Relaxed surfaces of NbAg2 (Cmme)

Miller indices refer to the conventional cell with roughly a = 3.5 Å, b = 4.4 Å, c = 13.8 Å. A slab's termination, or an adsorbate's site, needn't be the most stable one. Unless it was free, the lattice is the bulk crystal's, which may come from another functional.

A (001) slab (4 Ag and 2 Nb atoms), relaxed in RPBE:
6
Lattice="2.8668 0 0 -0.6586 2.7901 0 0 0 26.3533" pbc="T T F"
Ag 0.223 2.093 7.432
Ag 1.985 0.698 9.707
Nb 0.223 2.093 12.047
Nb 1.985 0.698 14.306
Ag 0.223 2.093 16.646
Ag 1.985 0.698 18.922

A (001) slab with O added as an adsorbate (24 Ag, 12 Nb and 1 O atoms), relaxed in RPBE with the first 18 atoms held:
37
Lattice="-4.184 5.5802 0 -4.4164 -5.5802 0 0 0 26.3533" pbc="T T F"
Ag -4.194 -3.488 6.182
Ag -7.719 -0.698 6.182
Ag -4.852 -0.698 6.182
Ag -1.985 -0.698 6.182
Ag -5.511 2.093 6.182
Ag -2.644 2.093 6.182
Ag -5.956 -2.093 8.457
Ag -3.09 -2.093 8.457
Ag -6.615 0.698 8.457
Ag -3.748 0.698 8.457
Ag -0.881 0.698 8.457
Ag -4.407 3.488 8.457
Nb -4.194 -3.488 10.797
Nb -7.719 -0.698 10.797
Nb -4.852 -0.698 10.797
Nb -1.985 -0.698 10.797
Nb -5.511 2.093 10.797
Nb -2.644 2.093 10.797
Nb -3.766 0.684 13.045
Nb -4.389 3.501 13.045
Nb -5.942 -2.079 13.054
Nb -3.084 -2.091 13.05
Nb -6.629 0.684 13.054
Nb -0.887 0.696 13.05
Ag -5.491 2.103 15.341
Ag -2.664 2.082 15.341
Ag -4.194 -3.488 15.382
Ag -1.985 -0.698 15.411
Ag -7.729 -0.702 15.463
Ag -4.842 -0.693 15.463
Ag -6.235 -2.136 17.659
Ag -6.337 0.741 17.659
Ag -4.958 -4.723 17.833
Ag -3.43 -2.252 17.833
Ag -3.507 0.807 17.788
Ag -4.647 3.378 17.788
O -1.985 -0.698 18.501

A (001) slab with O added as an adsorbate (24 Ag, 12 Nb and 1 O atoms), relaxed in RPBE with the first 18 atoms held:
37
Lattice="-4.184 5.5802 0 -4.4164 -5.5802 0 0 0 26.3533" pbc="T T F"
Ag -4.194 -3.488 6.182
Ag -7.719 -0.698 6.182
Ag -4.852 -0.698 6.182
Ag -1.985 -0.698 6.182
Ag -5.511 2.093 6.182
Ag -2.644 2.093 6.182
Ag -5.956 -2.093 8.457
Ag -3.09 -2.093 8.457
Ag -6.615 0.698 8.457
Ag -3.748 0.698 8.457
Ag -0.881 0.698 8.457
Ag -4.407 3.488 8.457
Nb -4.194 -3.488 10.797
Nb -7.719 -0.698 10.797
Nb -4.852 -0.698 10.797
Nb -1.985 -0.698 10.797
Nb -5.511 2.093 10.797
Nb -2.644 2.093 10.797
Nb -3.098 -2.111 13.046
Nb -3.739 0.693 13.043
Nb -0.872 0.716 13.046
Nb -4.416 3.492 13.043
Nb -5.966 -2.096 13.056
Nb -6.605 0.701 13.056
Ag -1.985 -0.698 15.34
Ag -4.194 -3.488 15.445
Ag -7.727 -0.694 15.382
Ag -4.844 -0.701 15.382
Ag -5.49 2.09 15.416
Ag -2.665 2.096 15.416
Ag -2.134 -2.148 17.802
Ag -1.837 0.753 17.802
Ag -4.948 -2.278 17.941
Ag -4.674 0.787 17.93
Ag -7.623 0.883 17.941
Ag -3.481 3.398 17.93
O -6.286 -0.698 18.659

A (001) slab (24 Ag and 12 Nb atoms), relaxed in RPBE with the first 18 atoms held:
36
Lattice="-4.184 5.5802 0 -4.4164 -5.5802 0 0 0 26.3533" pbc="T T F"
Ag -4.194 -3.488 6.182
Ag -7.719 -0.698 6.182
Ag -4.852 -0.698 6.182
Ag -1.985 -0.698 6.182
Ag -5.511 2.093 6.182
Ag -2.644 2.093 6.182
Ag -5.956 -2.093 8.457
Ag -3.09 -2.093 8.457
Ag -6.615 0.698 8.457
Ag -3.748 0.698 8.457
Ag -0.881 0.698 8.457
Ag -4.407 3.488 8.457
Nb -4.194 -3.488 10.797
Nb -7.719 -0.698 10.797
Nb -4.852 -0.698 10.797
Nb -1.985 -0.698 10.797
Nb -5.511 2.093 10.797
Nb -2.644 2.093 10.797
Nb -5.944 -2.079 13.054
Nb -3.077 -2.082 13.053
Nb -6.628 0.684 13.054
Nb -3.76 0.684 13.051
Nb -0.894 0.687 13.053
Nb -4.394 3.501 13.051
Ag -4.194 -3.488 15.346
Ag -5.511 2.095 15.34
Ag -2.644 2.09 15.34
Ag -7.721 -0.699 15.444
Ag -4.85 -0.696 15.444
Ag -1.985 -0.698 15.448
Ag -6.143 -2.136 17.679
Ag -3.274 -2.132 17.687
Ag -6.428 0.741 17.679
Ag -3.558 0.739 17.681
Ag -0.697 0.737 17.687
Ag -4.597 3.446 17.681
